Relaxed structures: Fm-3m TaC(100) on Cmc21 MoP2(010)

5 cells of TaC(100) on 3 of MoP2(010), with [011] along [100]; the film is strained by +0.2% and −5.0% in the plane and +0.6% along its normal. The learned potential PET-MAD placed the film on the substrate, for up to three pairs of terminations. DFT then relaxed up to 6 Å on each side of the interface, with the rest of the substrate held and the rest of the film rigid, and the same atoms of each slab alone.

The interface (30 C, 18 Mo, 36 P and 30 Ta atoms), relaxed in r2SCAN+rVV10:
114
Lattice="3.1557 0 0 0 14.9702 0 0 0 43.2" pbc="T T F"
P 1.571 3.589 6.864
P 1.571 8.579 6.864
P 1.571 13.569 6.864
Mo 3.153 4.972 8.216
Mo 3.153 9.962 8.216
Mo 3.153 14.952 8.216
P 1.575 1.905 8.265
P 1.575 6.895 8.265
P 1.575 11.885 8.265
P 1.574 4.399 9.948
P 1.574 9.389 9.948
P 1.574 14.379 9.948
Mo 3.151 2.489 10.18
Mo 3.151 7.479 10.18
Mo 3.151 12.469 10.18
P 1.571 1.008 11.385
P 1.571 5.998 11.385
P 1.571 10.988 11.385
P 0 3.476 12.477
P 0 8.466 12.477
P 0 13.456 12.477
Mo 1.578 0 13.676
Mo 1.578 4.99 13.676
Mo 1.578 9.98 13.676
P 0 1.903 13.946
P 0 6.893 13.946
P 0 11.883 13.946
P 0 4.398 15.495
P 0 9.388 15.495
P 0 14.378 15.495
Mo 1.578 2.495 15.765
Mo 1.578 7.485 15.765
Mo 1.578 12.475 15.765
P 0 0.981 16.963
P 0 5.971 16.963
P 0 10.961 16.963
P 1.577 3.513 18.021
P 1.577 8.485 18.073
P 1.577 13.475 18.075
Mo 3.155 5.013 19.248
Mo 3.155 0.014 19.303
Mo 3.155 9.965 19.309
P 1.577 1.917 19.451
P 1.577 6.914 19.539
P 1.577 11.882 19.519
P 1.577 4.413 21.026
Mo 3.155 2.525 21.193
P 1.577 9.351 21.172
P 1.577 14.4 21.175
Mo 3.155 12.476 21.275
Mo 3.155 7.407 21.351
P 1.577 1.222 22.482
P 1.577 11.064 22.524
P 1.577 5.928 22.587
C 3.155 3.333 24.909
C 3.154 0.305 25.04
C 3.154 9.309 24.966
C 3.154 12.318 25.015
Ta 1.577 1.804 25.063
Ta 1.577 4.852 25.059
C 3.155 6.342 25.089
Ta 1.577 10.803 25.113
Ta 1.576 7.836 25.163
Ta 1.576 13.784 25.189
Ta 3.154 0.37 27.319
C 1.577 1.84 27.252
Ta 3.154 3.323 27.269
C 1.577 4.819 27.252
Ta 3.154 6.3 27.315
C 1.577 7.821 27.265
Ta 3.155 9.346 27.319
C 1.577 10.811 27.301
Ta 3.154 12.277 27.327
C 1.577 13.808 27.268
Ta 1.576 1.829 29.474
Ta 1.576 4.839 29.482
Ta 1.576 7.809 29.494
Ta 1.576 10.818 29.498
Ta 1.576 13.822 29.491
C 3.154 0.339 29.567
C 3.154 3.333 29.551
C 3.154 6.325 29.57
C 3.154 9.316 29.566
C 3.154 12.319 29.571
Ta 3.155 0.338 31.782
C 1.577 1.835 31.782
Ta 3.155 3.332 31.782
C 1.577 4.829 31.782
Ta 3.155 6.326 31.782
C 1.577 7.823 31.782
Ta 3.155 9.32 31.782
C 1.577 10.817 31.782
Ta 3.155 12.314 31.782
C 1.577 13.811 31.782
C 3.153 0.34 34.048
Ta 1.575 1.837 33.965
C 3.153 3.334 34.048
Ta 1.575 4.831 33.965
C 3.153 6.328 34.048
Ta 1.575 7.825 33.965
C 3.153 9.322 34.048
Ta 1.575 10.819 33.965
C 3.153 12.316 34.048
Ta 1.575 13.813 33.965
Ta 0.001 0.344 36.121
Ta 0.001 3.338 36.121
Ta 0.001 6.332 36.121
Ta 0.001 9.326 36.121
Ta 0.001 12.32 36.121
C 1.578 1.841 36.364
C 1.578 4.835 36.364
C 1.578 7.829 36.364
C 1.578 10.823 36.364
C 1.578 13.817 36.364

The strained slab of Fm-3m TaC(100) alone (30 C and 30 Ta atoms), relaxed in r2SCAN+rVV10:
60
Lattice="3.1557 0 0 0 14.9702 0 0 0 25.6" pbc="T T F"
C 3.153 0.377 7.088
C 3.153 3.371 7.088
C 3.153 6.365 7.088
C 3.153 9.359 7.088
C 3.153 12.354 7.088
Ta 1.575 1.874 7.324
Ta 1.575 4.868 7.324
Ta 1.575 7.862 7.324
Ta 1.575 10.857 7.324
Ta 1.575 13.851 7.324
C 1.575 1.874 9.399
C 1.575 4.868 9.399
C 1.575 7.862 9.399
C 1.575 10.857 9.399
C 1.575 13.851 9.399
Ta 3.153 0.377 9.481
Ta 3.153 3.371 9.481
Ta 3.153 6.365 9.481
Ta 3.153 9.36 9.481
Ta 3.153 12.354 9.481
Ta 1.575 1.877 11.623
Ta 1.575 4.871 11.623
Ta 1.575 7.865 11.623
Ta 1.575 10.859 11.623
Ta 1.575 13.853 11.623
C 3.153 0.379 11.707
C 3.153 3.373 11.707
C 3.153 6.367 11.707
C 3.153 9.362 11.707
C 3.153 12.356 11.707
Ta 3.154 0.378 13.921
C 1.576 1.875 13.921
Ta 3.154 3.372 13.921
C 1.576 4.869 13.921
Ta 3.154 6.366 13.921
C 1.576 7.863 13.921
Ta 3.154 9.36 13.921
C 1.576 10.857 13.921
Ta 3.154 12.354 13.921
C 1.576 13.851 13.921
Ta 1.574 1.876 16.104
Ta 1.574 4.87 16.104
Ta 1.574 7.864 16.104
Ta 1.574 10.858 16.104
Ta 1.574 13.852 16.104
C 3.152 0.379 16.186
C 3.152 3.373 16.186
C 3.152 6.367 16.186
C 3.152 9.361 16.186
C 3.152 12.355 16.186
Ta 0 0.383 18.26
Ta 0 3.377 18.26
Ta 0 6.371 18.26
Ta 0 9.365 18.26
Ta 0 12.359 18.26
C 1.577 1.88 18.503
C 1.577 4.874 18.503
C 1.577 7.868 18.503
C 1.577 10.862 18.503
C 1.577 13.856 18.503
